Relaxed crystal structures

ScNi3 (Pm-3m), relaxed in BEEF-vdW:
{"group": "Pm-3m", "cell": {"a": 3.732}, "sites": [["Sc", "1a", 0, 0, 0], ["Ni", "3c", 0, 0.5, 0.5]]}

Sc3Ni5 (Cmmm), relaxed in r2SCAN:
{"group": "Cmmm", "cell": {"a": 8.157, "b": 6.462, "c": 4.256}, "sites": [["Sc", "2b", 0.5, 0, 0], ["Sc", "4h", 0.2085, 0, 0.5], ["Ni", "2a", 0, 0, 0], ["Ni", "4e", 0.25, 0.25, 0], ["Ni", "4j", 0, 0.2892, 0.5]]}

ScNi3 (Pmmn), relaxed in r2SCAN:
{"group": "Pmmn", "origin": 2, "cell": {"a": 5.207, "b": 4.079, "c": 4.814}, "sites": [["Sc", "2a", 0.25, 0.25, 0.6394], ["Ni", "2b", 0.25, 0.75, 0.2699], ["Ni", "4f", 0.0154, 0.25, 0.144]]}

Sc2Ni3 (Immm), relaxed in r2SCAN:
{"group": "Immm", "cell": {"a": 4.01, "b": 4.946, "c": 7.509}, "sites": [["Sc", "4j", 0.5, 0, 0.2984], ["Ni", "4h", 0, 0.2369, 0.5], ["Ni", "2a", 0, 0, 0]]}

ScNi3 (P63/mmc), relaxed in r2SCAN:
{"group": "P6_3/mmc", "cell": {"a": 4.768, "c": 15.708}, "sites": [["Sc", "2c", "1/3", "2/3", 0.25], ["Sc", "4f", "1/3", "2/3", 0.0413], ["Ni", "2a", 0, 0, 0], ["Ni", "2b", 0, 0, 0.25], ["Ni", "2d", "1/3", "2/3", 0.75], ["Ni", "12k", 0.8321, 0.6642, 0.1249]]}
